Relaxed structures: Fm-3m SrF2(110) on Pnma LaYO3(100)

2 cells of SrF2(110) on 1 of LaYO3(100), with [001] along [001]; the film is strained by +3.9% and +1.6% in the plane and −2.4% along its normal. The learned potential PET-MAD placed the film on the substrate, for up to three pairs of terminations. DFT then relaxed up to 6 Å on each side of the interface, with the rest of the substrate held and the rest of the film rigid, and the same atoms of each slab alone.

The interface (36 F, 12 La, 36 O, 18 Sr and 12 Y atoms), relaxed in r2SCAN+rVV10:
114
Lattice="5.8676 0 0 0 8.4871 0 0 0 50.4" pbc="T T F"
O 5.118 0.135 7.686
O 5.119 4.106 7.689
O 2.282 2.12 8.154
La 5.817 6.365 8.337
Y 3.102 0.098 8.547
Y 3.101 4.144 8.549
La 0.062 2.122 8.641
O 3.574 6.364 8.758
O 1.266 4.877 9.711
O 1.265 7.856 9.707
O 4.008 0.545 10.42
O 4.009 3.692 10.419
O 0.772 2.121 11.098
La 2.799 6.365 11.183
Y 0.029 0.01 11.502
Y 0.031 4.232 11.503
O 5.147 6.366 11.803
La 3.021 2.121 11.863
O 1.808 4.83 12.706
O 1.808 7.901 12.706
O 4.741 0.587 13.387
O 4.741 3.657 13.387
O 2.17 2.122 14.201
La 0.093 6.365 14.263
Y 2.934 0 14.565
Y 2.934 4.244 14.565
La 5.774 2.122 14.867
O 3.697 6.365 14.929
O 1.126 4.83 15.743
O 1.126 7.901 15.743
O 4.06 0.587 16.424
O 4.06 3.657 16.424
O 0.764 2.122 17.239
La 2.841 6.365 17.3
Y 0 0 17.602
Y 0 4.244 17.602
La 3.027 2.122 17.904
O 5.104 6.365 17.966
O 1.808 4.83 18.781
O 1.808 7.901 18.781
O 4.741 0.587 19.462
O 4.741 3.657 19.462
O 2.2 2.121 20.338
La 0.095 6.365 20.347
Y 2.942 0.003 20.632
Y 2.941 4.239 20.632
La 5.755 2.123 20.989
O 3.689 6.364 20.996
O 1.122 4.827 21.831
O 1.125 7.899 21.833
O 4.16 0.603 22.46
O 4.157 3.638 22.458
O 0.737 2.121 23.327
La 2.874 6.364 23.32
Y 0.063 4.296 23.743
Y 0.065 8.432 23.745
La 2.978 2.12 23.822
O 5.079 6.364 24.062
O 2.084 4.504 24.607
O 2.09 8.227 24.606
F 4.766 3.471 25.543
F 4.783 0.757 25.56
Sr 2.921 4.279 26.766
Sr 2.925 8.44 26.766
F 1.988 2.115 26.966
F 2.112 6.36 27.398
F 4.587 4.292 28.644
F 4.587 8.425 28.649
Sr 0.2 2.113 28.655
F 1.492 0.046 28.882
F 1.49 4.183 28.882
Sr 0.235 6.358 28.85
Sr 3.127 0.009 30.722
F 1.698 2.114 30.74
F 4.588 2.115 30.665
Sr 3.127 4.22 30.722
F 4.566 6.357 30.75
F 1.714 6.358 30.767
Sr 0.2 2.114 32.721
F 1.64 4.236 32.721
F 4.627 4.235 32.721
Sr 0.2 6.357 32.721
F 1.64 8.48 32.721
F 4.627 8.478 32.721
F 1.693 2.113 34.715
F 4.573 2.114 34.714
Sr 3.134 4.236 34.715
F 1.693 6.356 34.715
F 4.573 6.358 34.714
Sr 3.134 8.479 34.715
Sr 0.2 2.114 36.708
F 1.64 4.236 36.708
F 4.627 4.235 36.708
Sr 0.2 6.357 36.708
F 1.64 8.48 36.708
F 4.627 8.478 36.708
F 1.694 2.112 38.715
F 4.577 2.112 38.715
Sr 3.134 4.237 38.675
F 1.694 6.356 38.715
F 4.577 6.356 38.715
Sr 3.134 8.481 38.675
F 1.632 4.234 40.669
F 4.633 4.232 40.669
F 1.632 8.478 40.669
F 4.633 8.476 40.669
Sr 0.2 2.111 40.766
Sr 0.2 6.355 40.766
Sr 3.133 4.231 42.521
Sr 3.133 8.475 42.521
F 1.8 2.11 42.646
F 4.469 2.11 42.646
F 1.8 6.354 42.646
F 4.469 6.353 42.646

The strained slab of Fm-3m SrF2(110) alone (36 F and 18 Sr atoms), relaxed in r2SCAN+rVV10:
54
Lattice="5.8676 0 0 0 8.4871 0 0 0 30.24" pbc="T T F"
F 1.823 2.107 7.19
F 4.492 2.107 7.189
F 1.823 6.35 7.19
F 4.492 6.35 7.189
Sr 3.157 4.228 7.313
Sr 3.157 8.472 7.313
Sr 0.224 2.108 9.069
Sr 0.224 6.352 9.069
F 1.657 4.23 9.166
F 4.658 4.229 9.165
F 1.657 8.474 9.166
F 4.658 8.473 9.165
F 1.715 2.109 11.121
F 4.599 2.109 11.121
F 1.715 6.352 11.121
F 4.599 6.353 11.121
Sr 3.158 4.231 11.159
Sr 3.158 8.475 11.159
Sr 0.224 2.11 13.127
F 1.663 4.232 13.127
F 4.65 4.231 13.127
Sr 0.224 6.354 13.127
F 1.663 8.476 13.127
F 4.65 8.475 13.127
F 1.716 2.109 15.12
F 4.597 2.111 15.12
Sr 3.157 4.232 15.12
F 1.716 6.353 15.12
F 4.597 6.354 15.12
Sr 3.157 8.475 15.12
Sr 0.224 2.11 17.113
F 1.663 4.232 17.113
F 4.65 4.231 17.113
Sr 0.224 6.354 17.113
F 1.663 8.476 17.113
F 4.65 8.475 17.113
F 1.717 2.109 19.12
F 4.601 2.109 19.12
Sr 3.157 4.234 19.08
F 1.717 6.352 19.12
F 4.601 6.352 19.12
Sr 3.157 8.477 19.08
F 1.655 4.23 21.074
F 4.657 4.229 21.074
F 1.655 8.474 21.074
F 4.657 8.472 21.074
Sr 0.223 2.107 21.171
Sr 0.223 6.351 21.171
Sr 3.156 4.227 22.926
Sr 3.156 8.471 22.926
F 1.823 2.107 23.051
F 4.492 2.106 23.051
F 4.492 6.35 23.051
F 1.823 6.35 23.051
